Relaxed point defects in TeO2F2 (P21/c)

Each is one defect in a periodic cell, named by the atoms that it adds and removes. Nearby atoms may have rearranged, and its site needn't be the most stable one. Unless it was free, the lattice is the bulk crystal's, which may come from another functional.

One F vacancy (F23O24Te12, charge -1), loosely relaxed in r2SCAN+rVV10:
59
Lattice="0 9.5806 0 9.0225 0 4.1491 -0.9295 4.7903 -8.9856" pbc="T T T"
Te -0.672 4.918 -8.83
F 0.521 10.256 -8.081
Te 3.587 11.978 -6.907
F 5.026 6.488 -5.998
F 5.043 11.295 -5.991
O 2.329 6.286 -5.804
O 3.62 8.708 -5.782
O 2.34 11.099 -5.783
O 3.63 13.489 -5.742
F 0.945 4.111 -5.567
F 0.934 8.892 -5.57
Te 2.38 4.791 -4.606
Te 2.374 9.572 -4.623
F 3.849 5.483 -3.722
O 6.753 5.724 -3.693
O 8.114 8.06 -3.696
F 3.833 10.268 -3.717
O 6.846 10.436 -3.694
O 2.428 3.275 -3.452
O 1.131 5.681 -3.5
O 2.434 8.03 -3.526
O 1.138 10.467 -3.513
O 8.199 12.822 -3.545
F 5.386 7.962 -3.39
F 5.444 12.643 -3.413
F -0.24 3.171 -3.334
F -0.254 7.862 -3.229
Te 6.846 7.18 -2.552
Te 6.927 11.962 -2.528
Te 1.131 2.411 -2.339
Te 1.209 7.192 -2.3
F 8.344 6.487 -1.678
F 2.674 6.394 -1.473
F 8.297 11.198 -1.525
F 2.584 1.705 -1.398
O 6.955 8.675 -1.353
O 5.65 11.079 -1.398
O -0.112 1.553 -1.285
O 6.93 3.904 -1.342
O 5.634 6.335 -1.335
O 1.229 3.931 -1.17
O -0.052 6.291 -1.178
O 1.356 8.634 -1.155
F 4.233 4.099 -1.122
F 4.245 8.879 -1.118
Te 5.699 4.794 -0.228
Te 5.714 9.576 -0.233
F 7.144 5.485 0.703
F 7.147 10.261 0.712
O 4.457 0.877 0.9
O 5.743 3.271 0.933
O 4.46 5.665 0.93
O 5.76 8.075 0.953
F 3.037 3.046 1.148
F 3.066 7.887 1.157
Te 4.509 2.389 2.068
F 7.549 4.098 3.22
F 7.83 8.942 3.405
Te 9.01 4.79 4.133

One Te vacancy (F24O24Te11, charge -6), loosely relaxed in r2SCAN+rVV10:
59
Lattice="0 9.5806 0 9.0225 0 4.1491 -0.9295 4.7903 -8.9856" pbc="T T T"
F 0.507 10.335 -8.062
O -0.803 12.848 -7.778
F 1.521 6.312 -7.639
Te 3.219 7.098 -7.072
F 4.787 6.474 -6.203
F 4.975 10.704 -5.914
O 3.521 8.594 -5.808
O 2.521 11.151 -5.711
F 0.92 8.951 -5.564
O 3.548 13.577 -5.604
F 0.873 4.202 -5.451
O 2.389 6.392 -5.471
Te 2.423 9.58 -4.633
Te 2.32 4.822 -4.449
O 6.83 5.636 -3.781
O 8.184 8.09 -3.687
F 3.887 10.207 -3.657
O 6.845 10.405 -3.688
F 3.818 5.423 -3.517
F 5.411 7.928 -3.469
O 2.429 8.088 -3.467
O 1.177 10.479 -3.544
O 2.346 3.267 -3.371
F 5.424 12.617 -3.414
F -0.231 3.193 -3.326
O 1.13 5.752 -3.326
F -0.265 7.869 -3.207
Te 6.887 7.027 -2.692
Te 7.027 12.034 -2.608
Te 1.064 2.335 -2.231
Te 1.205 7.341 -2.147
F 8.356 6.5 -1.632
O 6.962 8.617 -1.512
O 5.745 11.101 -1.468
F 8.323 11.177 -1.513
F 2.665 1.751 -1.424
O 5.664 6.283 -1.369
F 2.681 6.442 -1.368
O 6.914 3.89 -1.295
F 4.275 8.941 -1.318
F 4.206 4.163 -1.181
O -0.091 6.279 -1.151
O 1.247 3.963 -1.15
O 1.259 8.733 -1.058
Te 5.772 9.548 -0.388
Te 5.669 4.79 -0.204
Te -0.001 4.789 -0.001
O 5.711 7.98 0.639
F 7.218 10.172 0.612
F 7.174 5.418 0.725
O 4.541 0.795 0.762
O 5.573 3.219 0.875
O 4.571 5.777 0.969
F 3.119 3.662 1.072
F 3.308 7.894 1.363
Te 4.875 7.271 2.235
F 6.568 8.055 2.811
O 8.893 1.522 2.938
F 7.585 4.033 3.224

One Te vacancy (F24O24Te11, charge -5, atomic moments summing to 0.8 μB), loosely relaxed in r2SCAN+rVV10:
59
Lattice="0 9.5806 0 9.0225 0 4.1491 -0.9295 4.7903 -8.9856" pbc="T T T"
F 0.486 10.379 -8.073
F 1.516 6.313 -7.648
Te 3.209 7.095 -7.077
F 4.776 6.462 -6.213
F 4.983 10.695 -5.93
O 3.527 8.579 -5.798
O 2.531 11.158 -5.705
F 0.917 8.98 -5.558
O 3.562 13.583 -5.595
O 2.369 6.397 -5.473
F 0.863 4.181 -5.419
Te 2.435 9.583 -4.643
Te 2.325 4.825 -4.457
O 6.981 5.632 -3.786
O 8.2 8.098 -3.673
F 3.907 10.173 -3.663
O 6.839 10.436 -3.713
O 8.065 12.996 -3.684
F 3.801 5.448 -3.504
F 5.461 7.835 -3.509
O 1.199 10.48 -3.531
O 2.355 3.276 -3.367
O 2.399 8.101 -3.448
F 5.356 12.62 -3.4
O 1.128 5.734 -3.313
F -0.254 3.114 -3.235
F -0.301 7.866 -3.245
Te 6.937 7.035 -2.652
Te 6.964 12.05 -2.618
Te 1.128 2.319 -2.221
Te 1.154 7.336 -2.185
F 8.393 6.505 -1.593
F 8.346 11.254 -1.602
O 6.965 8.636 -1.523
O 5.737 11.093 -1.471
F 2.737 1.748 -1.438
O 5.693 6.269 -1.388
O 6.894 3.889 -1.307
F 2.631 6.538 -1.328
F 4.291 8.92 -1.332
O 0.028 1.367 -1.154
F 4.185 4.196 -1.175
O -0.107 6.271 -1.165
O 1.252 3.932 -1.125
O 1.108 8.742 -1.05
Te 5.767 9.545 -0.381
Te 5.657 4.786 -0.195
Te -0.001 4.789 -0.001
O 5.726 7.975 0.637
F 7.228 10.191 0.582
F 7.176 5.389 0.719
O 4.528 0.788 0.755
O 5.562 3.211 0.868
O 4.565 5.791 0.959
F 3.11 3.672 1.089
F 3.317 7.906 1.374
Te 4.884 7.274 2.239
F 6.575 8.054 2.815
F 7.606 3.989 3.234

One interstitial F atom (F25O24Te12, charge +1), loosely relaxed in r2SCAN+rVV10:
61
Lattice="0 9.5806 0 9.0225 0 4.1491 -0.9295 4.7903 -8.9856" pbc="T T T"
F 0.388 5.482 -8.174
F 0.483 10.254 -8.124
F 1.189 6.463 -6.123
F 5.059 11.275 -6.059
F 5.055 6.515 -6.014
O 3.688 8.723 -5.77
O 2.368 11.1 -5.783
O 2.548 6.331 -5.672
O 3.666 13.471 -5.739
F 0.965 8.915 -5.575
F 1.026 4.027 -5.502
Te 2.399 9.581 -4.625
Te 2.455 4.596 -4.48
O 6.706 5.67 -3.814
O 6.803 10.455 -3.764
F 3.892 5.44 -3.698
O 8.062 8.045 -3.732
F 3.846 10.259 -3.701
O 8.081 12.839 -3.748
F 5.309 7.921 -3.566
O 1.203 5.612 -3.507
O 2.44 8.049 -3.483
O 1.127 10.439 -3.507
F 5.392 12.651 -3.498
F -0.189 3.102 -3.28
O 2.527 3.143 -3.329
F -0.245 7.791 -3.341
Te 6.745 7.2 -2.665
Te 6.853 11.967 -2.593
Te 1.184 7.168 -2.352
Te 1.148 2.312 -2.275
F 8.097 6.43 -1.68
F 8.313 11.295 -1.683
O 6.924 3.946 -1.48
O 5.487 6.333 -1.524
O 6.844 8.697 -1.474
F 2.625 6.491 -1.413
O 5.613 11.117 -1.426
F 2.56 1.586 -1.334
O -0.075 6.26 -1.257
O 1.15 8.688 -1.211
O 1.22 3.845 -1.144
F 4.245 4.049 -1.132
F 4.163 8.937 -1.119
Te 5.711 4.863 -0.349
Te 5.675 9.588 -0.284
F 7.145 5.601 0.548
F 7.153 10.261 0.601
O 4.493 0.954 0.912
O 5.921 3.367 0.859
O 4.471 5.663 0.862
O 5.737 8.094 0.902
F 3.145 3.153 1.138
F 3.058 7.883 1.166
Te 4.681 2.53 1.947
Te 4.524 7.169 2.033
O 8.834 1.466 2.894
F 7.542 4.085 3.164
F 7.467 8.823 3.154
Te 8.984 4.779 4.094
Te 8.898 9.543 4.074

One interstitial F atom (F25O24Te12, charge -1), relaxed in r2SCAN+rVV10:
61
Lattice="0 9.5806 0 9.0225 0 4.1491 -0.9295 4.7903 -8.9856" pbc="T T T"
F 0.408 5.6 -8.23
F 0.473 10.29 -8.071
Te 3.759 7.242 -6.813
F 1.423 5.259 -6.274
F 5.051 11.282 -6.073
O 3.759 8.86 -5.763
O 2.336 11.06 -5.824
O 3.636 13.428 -5.725
F 1.021 8.799 -5.502
O 3.022 6.531 -5.286
F 0.917 3.509 -5.024
Te 2.31 4.76 -4.684
Te 2.435 9.6 -4.607
O 6.753 5.691 -3.776
O 8.057 8.086 -3.696
F 3.842 10.368 -3.676
O 6.812 10.499 -3.738
O 8.092 12.902 -3.699
O 1.088 5.734 -3.565
F 3.754 5.23 -3.548
F 5.343 7.899 -3.493
O 1.124 10.49 -3.55
F 5.398 12.67 -3.459
O 2.484 3.326 -3.276
O 2.482 8.174 -3.338
F -0.266 7.916 -3.247
Te 6.8 7.193 -2.597
Te 6.863 11.998 -2.56
Te 1.185 7.191 -2.351
Te 1.171 2.401 -2.338
F 8.24 6.495 -1.677
F 8.31 11.273 -1.671
O 5.556 6.305 -1.468
F 2.56 1.634 -1.374
O 6.914 3.942 -1.417
F 2.608 6.478 -1.408
O 6.856 8.701 -1.427
O 5.636 11.12 -1.394
O -0.121 1.472 -1.275
O -0.067 6.302 -1.215
O 1.207 3.879 -1.09
F 4.209 4.062 -1.123
O 1.18 8.672 -1.148
F 4.186 8.967 -1.096
Te 5.664 4.817 -0.276
Te 5.69 9.607 -0.226
F 7.123 5.564 0.589
F 7.221 10.232 0.597
O 5.79 3.341 0.898
O 4.425 5.7 0.855
O 5.732 8.067 0.897
O 4.561 0.915 1.008
F 8.638 3.107 1.083
F 3.033 7.884 1.153
F 3.135 3.019 1.313
Te 4.494 7.186 2.052
F 6.325 1.864 2.812
F 7.505 4.16 3.233
F 7.482 8.855 3.196
Te 8.988 4.808 4.12
Te 8.936 9.593 4.073

One interstitial O atom (F24O25Te12, charge -2), loosely relaxed in r2SCAN+rVV10:
61
Lattice="0 9.5806 0 9.0225 0 4.1491 -0.9295 4.7903 -8.9856" pbc="T T T"
Te -0.805 4.934 -8.752
F 0.501 10.363 -8.129
O -0.436 5.864 -7.08
F 5.001 6.512 -6.008
F 5.034 11.33 -5.974
O 2.292 6.302 -5.831
O 3.583 8.687 -5.799
O 3.59 13.516 -5.767
O 2.362 11.106 -5.749
F 0.903 4.071 -5.52
F 0.902 8.951 -5.541
Te 8.06 9.598 -4.84
Te 2.335 4.828 -4.629
Te 2.383 9.569 -4.614
O 6.499 5.745 -3.996
F 3.79 5.529 -3.736
O 8.181 8.167 -3.654
F 3.878 10.216 -3.732
O 6.814 10.532 -3.736
O 8.2 12.846 -3.606
O 2.421 3.324 -3.473
O 1.086 5.716 -3.51
O 2.39 8.043 -3.501
O 1.193 10.484 -3.451
F 5.54 7.886 -3.352
F 5.449 12.72 -3.423
F -0.244 3.059 -3.206
F -0.31 7.955 -3.202
Te 7.033 6.993 -2.581
Te 6.907 11.996 -2.533
Te 1.237 2.422 -2.281
Te 1.124 7.225 -2.294
F 8.332 11.263 -1.592
F 2.805 1.829 -1.507
F 2.603 6.449 -1.469
O 6.884 8.762 -1.499
O 6.947 3.922 -1.35
O 5.605 6.245 -1.436
O 5.65 11.142 -1.39
O 1.244 3.968 -1.169
O -0.126 6.259 -1.221
O 1.216 8.656 -1.152
O 0.075 1.567 -1.097
F 4.214 4.081 -1.109
F 4.195 8.915 -1.131
F 8.007 6.771 -0.961
Te 5.729 9.553 -0.306
Te 5.682 4.804 -0.234
F 2.013 0.407 0.41
F 7.151 10.254 0.67
F 7.082 5.391 0.827
O 4.514 0.85 0.896
O 5.715 3.261 0.902
O 4.445 5.662 0.939
O 5.74 8.044 0.904
F 3.028 3.059 1.12
F 3.035 7.827 1.166
Te 4.489 2.369 2.027
Te 4.513 7.201 2.069
F 7.536 4.072 3.252
F 7.801 8.898 3.312

One interstitial O atom (F24O25Te12, charge -1, atomic moments summing to 0.9 μB), relaxed in r2SCAN+rVV10:
61
Lattice="0 9.5806 0 9.0225 0 4.1491 -0.9295 4.7903 -8.9856" pbc="T T T"
Te -0.832 4.842 -8.861
F 0.515 10.317 -8.096
F 5.009 6.489 -6.008
F 5.06 11.33 -6.005
O 2.295 6.315 -5.81
O 3.627 8.694 -5.753
O 2.38 11.106 -5.753
O 3.607 13.518 -5.768
F 0.909 4.096 -5.532
F 0.942 8.955 -5.535
Te 8.087 9.579 -4.836
Te 2.354 4.818 -4.627
Te 2.403 9.583 -4.598
O 6.522 5.788 -4.014
F 3.809 5.522 -3.731
F 3.881 10.248 -3.706
O 6.815 10.47 -3.737
O 8.152 12.777 -3.695
O 8.2 8.104 -3.649
O 2.43 3.313 -3.469
O 1.108 5.7 -3.499
O 2.412 8.055 -3.472
O 1.184 10.48 -3.452
F 5.449 12.7 -3.455
F 5.5 7.882 -3.392
F -0.241 3.067 -3.19
F -0.29 7.938 -3.16
O 8.217 5.6 -2.856
Te 6.994 7.125 -2.528
Te 6.886 11.96 -2.548
Te 1.239 2.412 -2.285
Te 1.16 7.201 -2.295
F 8.321 11.238 -1.621
F 2.781 1.795 -1.482
O 6.8 8.803 -1.502
O 5.696 6.264 -1.406
F 2.631 6.452 -1.443
O 5.6 11.141 -1.41
O 6.939 3.856 -1.339
O -0.085 6.255 -1.205
O 0.057 1.544 -1.104
O 1.269 3.937 -1.142
F 4.239 4.116 -1.126
F 8.266 7.009 -1.144
O 1.247 8.654 -1.135
F 4.138 8.923 -1.102
Te 5.659 9.592 -0.283
Te 5.716 4.781 -0.229
F 1.879 0.52 0.537
F 7.113 10.277 0.648
F 7.166 5.43 0.717
O 4.456 0.892 0.905
O 5.743 3.274 0.94
O 4.484 5.672 0.92
O 5.731 8.076 0.899
F 3.049 3.114 1.153
F 3.038 7.833 1.171
Te 4.494 2.396 2.06
Te 4.523 7.201 2.067
F 7.731 8.895 3.241
F 7.577 4.042 3.252

One interstitial Te atom (F24O24Te13, charge +6), loosely relaxed in r2SCAN+rVV10:
61
Lattice="0 9.5806 0 9.0225 0 4.1491 -0.9295 4.7903 -8.9856" pbc="T T T"
F 0.382 5.48 -8.003
F 0.291 10.024 -7.878
F 2.114 7.943 -7.536
Te 3.627 7.174 -6.764
Te -0.306 8.909 -6.094
F 5.059 6.377 -5.935
F 1.691 9.854 -5.891
O 2.344 6.232 -5.723
O 3.89 8.764 -5.594
F 0.952 4.039 -5.476
O 2.829 11.701 -5.473
O 3.603 13.004 -5.424
Te 2.293 4.789 -4.472
Te 2.814 9.648 -4.323
O 6.681 5.501 -3.808
O 6.735 10.407 -3.76
F 3.842 5.428 -3.712
O 8.143 12.761 -3.707
O 7.908 8.089 -3.6
F 5.329 12.717 -3.564
F 5.198 7.797 -3.534
O 2.482 7.999 -3.528
O 1.339 10.446 -3.473
O 1.025 5.713 -3.447
F 4.185 10.344 -3.367
O 2.437 3.34 -3.256
F -0.164 8.002 -3.344
F -0.234 2.997 -3.24
Te 6.518 6.913 -2.655
Te 6.753 12.018 -2.684
Te 1.198 7.225 -2.317
Te 1.175 2.372 -2.234
F 8.155 6.606 -1.692
F 8.264 10.913 -1.716
O 6.775 8.655 -1.517
O 5.586 11.144 -1.464
O 6.953 3.838 -1.419
O 5.418 6.172 -1.386
F 2.571 6.429 -1.385
F 2.59 1.71 -1.263
O -0.111 1.48 -1.172
O 1.318 8.711 -1.159
O 1.153 3.92 -1.066
F 4.199 3.889 -1.091
F 4.229 8.874 -1.106
Te 5.652 4.6 -0.231
Te 5.59 9.729 -0.219
Te 0 9.517 -0.06
F 7.202 10.279 0.491
F 7.08 5.456 0.552
O 4.381 5.546 0.89
O 5.915 8.174 0.869
O 4.404 0.897 0.998
O 5.783 3.184 1.011
F 3.185 7.893 1.199
Te 4.728 7.12 1.809
F 6.148 6.435 2.756
O 8.872 6.423 2.947
F 7.411 3.997 3.123
F 7.614 8.788 3.154
Te 8.807 4.847 3.914

One interstitial Te atom (F24O24Te13, charge +4), loosely relaxed in r2SCAN+rVV10:
61
Lattice="0 9.5806 0 9.0225 0 4.1491 -0.9295 4.7903 -8.9856" pbc="T T T"
F 0.389 5.52 -8.058
F 0.577 10.161 -8.058
Te 3.632 7.196 -6.866
Te 3.534 11.993 -6.887
Te -0.436 9.576 -6.194
F 5.111 6.396 -6.116
F 5.016 11.264 -6.056
O 2.401 6.304 -5.749
O 3.859 8.676 -5.662
O 2.345 10.954 -5.73
O 3.649 13.47 -5.72
F 0.944 4.131 -5.486
F 1.255 8.505 -5.365
Te 2.411 4.795 -4.591
Te 2.703 9.552 -4.468
O 6.719 5.668 -3.878
F 3.859 5.466 -3.659
O 8.007 12.873 -3.735
F 4.093 10.352 -3.599
F 5.28 12.627 -3.642
O 2.473 3.247 -3.453
O 1.165 5.702 -3.457
F 5.463 7.953 -3.513
O 8.162 8.194 -3.518
O 1.241 10.352 -3.516
O 7.2 10.421 -3.436
F -0.227 3.045 -3.254
O 2.682 8.057 -3.304
F -0.145 7.943 -3.242
Te 6.705 6.988 -2.582
Te 6.691 12.21 -2.571
Te 1.231 2.332 -2.378
Te 1.286 7.21 -2.32
F 8.245 6.487 -1.682
O 6.776 4.121 -1.472
O 5.628 11.109 -1.468
F 8.254 11.673 -1.511
F 2.639 1.662 -1.399
O 5.444 6.347 -1.394
O 6.89 8.63 -1.393
F 2.576 6.403 -1.281
O -0.052 1.533 -1.227
O 1.269 3.872 -1.174
O -0.103 6.369 -1.196
F 4.236 8.907 -1.227
F 4.168 4.058 -1.111
O 1.312 8.677 -1.106
Te -0.013 4.798 -0.236
Te 5.555 4.827 -0.169
Te 5.565 9.627 -0.198
F 7.184 10.241 0.49
F 7.049 5.565 0.621
O 4.356 0.957 0.87
O 5.763 3.286 0.921
O 4.321 5.702 0.929
O 5.678 8.097 0.901
F 3.101 3.194 1.289
F 2.957 7.866 1.266
F 7.59 8.877 3.098
F 7.459 4.088 3.283
Te 9.009 9.577 4.037

One interstitial Te atom (F24O24Te13, charge +5, atomic moments summing to 0.9 μB), loosely relaxed in r2SCAN+rVV10:
61
Lattice="0 9.5806 0 9.0225 0 4.1491 -0.9295 4.7903 -8.9856" pbc="T T T"
F 0.401 5.466 -7.993
F 0.296 10.07 -7.958
F 2.057 7.904 -7.566
Te 3.604 7.118 -6.806
Te -0.089 8.993 -6.18
F 5.023 6.237 -6.018
F 1.648 10.003 -6.039
O 2.298 6.206 -5.765
O 3.848 8.608 -5.642
O 2.859 11.849 -5.474
O 3.588 13.195 -5.491
F 0.901 4.046 -5.448
Te 2.268 4.81 -4.481
Te 2.905 9.639 -4.244
O 6.709 5.537 -3.759
O 6.714 10.406 -3.775
F 3.78 5.491 -3.677
O 8.123 12.757 -3.709
O 7.959 8.124 -3.623
F 5.291 12.693 -3.568
F 5.27 7.792 -3.523
O 2.492 7.978 -3.46
O 1.001 5.723 -3.442
O 1.291 10.421 -3.428
O 2.407 3.346 -3.277
F -0.174 8.011 -3.317
F -0.285 2.998 -3.239
F 4.237 10.225 -3.113
Te 6.732 12.012 -2.696
Te 6.606 6.966 -2.596
Te 1.143 2.356 -2.265
Te 1.182 7.225 -2.299
F 8.224 6.572 -1.702
F 8.297 10.9 -1.745
O 6.864 8.662 -1.494
O 6.945 3.841 -1.446
O 5.475 6.195 -1.361
O 5.649 11.147 -1.413
F 2.511 6.399 -1.322
F 2.561 1.757 -1.249
O 1.103 3.934 -1.123
F 4.2 3.927 -1.132
O 1.293 8.706 -1.125
F 4.305 8.781 -1.085
Te 5.657 4.601 -0.242
Te 5.658 9.68 -0.222
F 7.227 10.277 0.536
F 7.094 5.413 0.576
O 4.389 0.872 0.913
O 4.391 5.54 0.888
O 5.94 8.155 0.917
O 5.749 3.15 0.952
F 3.179 7.885 1.14
Te 4.704 7.119 1.814
F 6.116 6.427 2.781
O 8.825 6.42 2.94
O 8.899 1.509 3.018
F 7.345 3.985 3.12
F 7.595 8.806 3.188
Te 8.758 4.83 3.885
Te 9.009 9.541 4.112

One interstitial Te atom (F24O24Te13, charge +3, atomic moments summing to 0.9 μB), loosely relaxed in r2SCAN+rVV10:
61
Lattice="0 9.5806 0 9.0225 0 4.1491 -0.9295 4.7903 -8.9856" pbc="T T T"
F 0.419 5.485 -8.028
F 0.583 10.148 -7.946
Te 3.636 7.187 -6.874
Te 3.539 11.997 -6.877
Te -0.418 9.618 -6.315
F 5.121 6.414 -6.107
F 5.021 11.268 -6.038
O 2.427 6.319 -5.718
O 3.88 8.679 -5.68
O 2.377 10.98 -5.697
O 3.67 13.486 -5.724
F 0.975 4.136 -5.487
F 1.322 8.543 -5.4
Te 2.439 4.797 -4.581
Te 2.722 9.54 -4.478
O 6.75 5.688 -3.835
O 7.979 12.869 -3.733
F 3.887 5.462 -3.646
F 4.122 10.322 -3.6
F 5.284 12.608 -3.605
O 2.511 3.232 -3.474
O 1.192 5.707 -3.464
F 5.527 7.953 -3.54
O 1.291 10.336 -3.49
O 8.166 8.103 -3.39
F -0.174 2.988 -3.294
F -0.104 7.989 -3.324
O 2.705 8.052 -3.299
O 7.137 10.461 -3.318
Te 6.742 7.012 -2.522
Te 6.694 12.19 -2.524
Te 1.28 2.316 -2.377
Te 1.276 7.235 -2.339
O 6.733 4.133 -1.47
F 8.194 6.398 -1.548
F 8.264 11.734 -1.472
F 2.693 1.665 -1.39
O 5.406 6.351 -1.408
O 6.85 8.636 -1.35
O 5.593 11.161 -1.366
O 1.282 3.889 -1.257
F 2.532 6.42 -1.262
O 0.003 1.551 -1.189
F 4.202 8.921 -1.194
F 4.106 4.087 -1.111
O 1.288 8.693 -1.114
Te 5.512 4.841 -0.186
Te 5.574 9.618 -0.196
F 6.997 5.573 0.631
F 7.154 10.245 0.556
O 4.365 0.911 0.921
O 5.724 3.284 0.885
O 5.666 8.074 0.902
O 4.301 5.695 0.954
F 3.093 3.155 1.276
F 2.954 7.869 1.286
F 7.394 4.009 2.828
O 8.869 6.4 2.822
F 7.589 8.922 3.104
Te 8.85 4.748 3.694
Te 9.006 9.584 4.076

F in place of one Te atom (F25O24Te11, charge +1, atomic moments summing to 1.8 μB), loosely relaxed in r2SCAN+rVV10:
60
Lattice="0 9.5806 0 9.0225 0 4.1491 -0.9295 4.7903 -8.9856" pbc="T T T"
F 0.453 10.153 -8.028
F -0.542 4.956 -7.672
O -0.597 12.705 -7.552
Te 3.449 7.215 -6.902
O 3.484 8.914 -6.077
F 4.951 11.279 -6.023
F 4.856 6.596 -5.872
O 2.194 11.243 -5.931
O 2.197 6.306 -5.821
O 3.605 13.535 -5.708
F 0.846 8.965 -5.599
F 0.88 4.122 -5.474
Te 8.015 9.522 -4.82
Te 2.332 9.748 -4.802
Te 2.332 4.835 -4.593
O 2.801 8.076 -3.968
F 3.75 10.503 -3.859
O 8.148 7.898 -3.753
F 3.764 5.54 -3.671
O 6.884 10.373 -3.56
O 1.123 5.79 -3.471
O 1.089 10.464 -3.542
F 5.635 12.688 -3.492
O 2.401 3.312 -3.41
F -0.301 3.223 -3.324
F 5.508 8.154 -3.272
O 6.173 5.716 -2.851
F -0.068 8.03 -2.95
O 2.656 8.186 -2.583
Te 1.086 2.414 -2.392
Te 6.968 7.395 -2.424
Te 6.946 11.938 -2.429
Te 1.21 7.048 -2.033
O 5.511 6.188 -1.536
F 8.299 6.558 -1.475
O 5.611 11.093 -1.374
F 8.301 11.18 -1.407
F 2.329 1.565 -1.316
O 1.121 3.876 -1.16
O 6.953 3.864 -1.248
F 2.521 6.056 -1.176
O 7.065 8.759 -1.169
F 4.246 3.993 -1.124
F 4.379 8.834 -1.056
F 1.272 8.28 -0.682
Te 5.656 4.698 -0.154
Te 5.719 9.669 -0.118
F 7.081 5.533 0.677
O 4.44 5.821 0.765
F 7.137 10.394 0.794
O 4.411 0.887 0.959
F 2.968 3.016 1.045
O 5.721 3.208 0.97
O 5.841 8.146 1.02
F 3.11 8.033 1.09
Te 4.498 7.285 2.037
O 8.51 1.716 2.697
O 8.805 6.227 3.023
F 8.726 0.495 3.326
F 7.433 4.074 3.336

F in place of one Te atom (F25O24Te11, charge +3), loosely relaxed in r2SCAN+rVV10:
60
Lattice="0 9.5806 0 9.0225 0 4.1491 -0.9295 4.7903 -8.9856" pbc="T T T"
F 0.487 10.276 -8.128
F 1.229 5.839 -7.043
F 4.961 11.193 -6.11
O 2.098 6.225 -5.976
F 4.965 6.41 -5.975
O 2.294 11.002 -5.989
O 3.561 13.436 -5.783
F 0.83 3.846 -5.53
O 3.6 8.484 -5.502
F 0.951 8.78 -5.452
F 7.206 13.34 -4.898
Te 2.36 9.677 -4.667
Te 2.261 4.569 -4.646
F 3.556 5.701 -3.98
F 3.81 10.391 -3.789
O 8.038 12.938 -3.806
O 0.948 5.613 -3.707
O 8.179 7.991 -3.731
O 6.816 10.389 -3.716
O 1.094 10.551 -3.595
O 2.452 3.263 -3.355
F 5.445 8.192 -3.369
F 5.332 12.588 -3.41
F -0.281 7.839 -3.255
O 2.475 8.211 -3.224
F -0.305 3.021 -3.103
O 6.108 5.707 -3.062
Te 6.854 11.947 -2.594
Te 6.89 7.397 -2.546
Te 1.065 6.944 -2.39
Te 1.182 2.334 -2.247
O 1.814 8.647 -1.891
F 8.392 11.332 -1.776
O 5.459 6.137 -1.723
F 2.53 6.151 -1.593
F 8.183 6.451 -1.648
F 2.685 1.658 -1.431
O 6.974 3.848 -1.36
O 5.676 11.082 -1.394
O 7.032 8.713 -1.244
O -0.05 1.315 -1.109
O 1.234 3.884 -1.131
F 4.272 3.889 -1.084
F 4.341 8.857 -1.083
Te 5.713 4.716 -0.283
Te 5.736 9.65 -0.174
F 0.772 0.83 -0.048
F 7.103 5.641 0.501
O 4.451 5.768 0.653
F 7.175 10.357 0.725
O 4.454 1.005 0.876
O 5.802 8.15 0.993
O 5.892 3.405 1.074
F 3.053 7.913 1.073
F 3.162 3.296 1.219
Te 4.496 7.173 1.948
Te 4.597 2.48 2.039
O 8.855 6.278 2.962
F 7.556 4.026 3.236
Te 8.994 4.759 4.129

F in place of one Te atom (F25O24Te11, charge -1, atomic moments summing to 1.8 μB), loosely relaxed in r2SCAN+rVV10:
60
Lattice="0 9.5806 0 9.0225 0 4.1491 -0.9295 4.7903 -8.9856" pbc="T T T"
F 0.498 10.381 -8.133
F -0.265 5.634 -7.804
O -0.783 8.178 -7.749
F 5.014 6.507 -5.998
F 5.034 11.213 -6.017
O 2.337 6.295 -5.793
O 3.607 8.713 -5.771
O 2.355 11.105 -5.775
O 3.666 13.472 -5.75
F 0.971 4.096 -5.6
F 0.924 8.919 -5.557
F -0.569 6.672 -5.539
F 6.536 13.254 -5.124
Te 8.066 9.616 -4.842
Te 2.403 4.774 -4.646
Te 2.367 9.586 -4.616
O 7.994 12.764 -3.764
F 3.84 5.482 -3.724
F 3.828 10.231 -3.687
O 6.726 10.37 -3.738
O 7.331 5.679 -3.583
O 2.436 3.285 -3.457
O 1.135 5.661 -3.534
F 5.58 7.735 -3.487
O 2.423 8.032 -3.518
O 1.135 10.479 -3.486
F -0.204 3.25 -3.416
F 5.173 12.531 -3.249
F -0.221 7.959 -3.148
Te 6.823 11.96 -2.62
Te 7.043 7.239 -2.455
Te 1.112 2.466 -2.351
Te 1.217 7.126 -2.337
F 8.248 11.225 -1.64
F 2.699 6.424 -1.468
F 2.508 1.717 -1.381
O 6.902 3.876 -1.372
O 5.733 6.304 -1.413
O 5.634 11.078 -1.367
O 6.96 8.751 -1.341
O 1.227 3.978 -1.17
O -0.077 6.277 -1.248
F 4.205 4.159 -1.111
F 4.284 8.839 -1.122
O 1.544 8.546 -1.021
F 0.363 9.342 -1.049
Te 5.717 4.789 -0.253
Te 5.705 9.603 -0.207
F 7.157 5.464 0.698
F 7.139 10.293 0.733
O 4.436 0.874 0.921
O 5.73 3.279 0.931
O 4.473 5.687 0.882
O 5.783 8.073 0.945
F 3.028 3.064 1.16
F 3.09 7.881 1.167
Te 4.5 2.405 2.067
Te 4.542 7.173 2.066
O 8.732 1.735 2.814
F 7.585 4.045 3.214
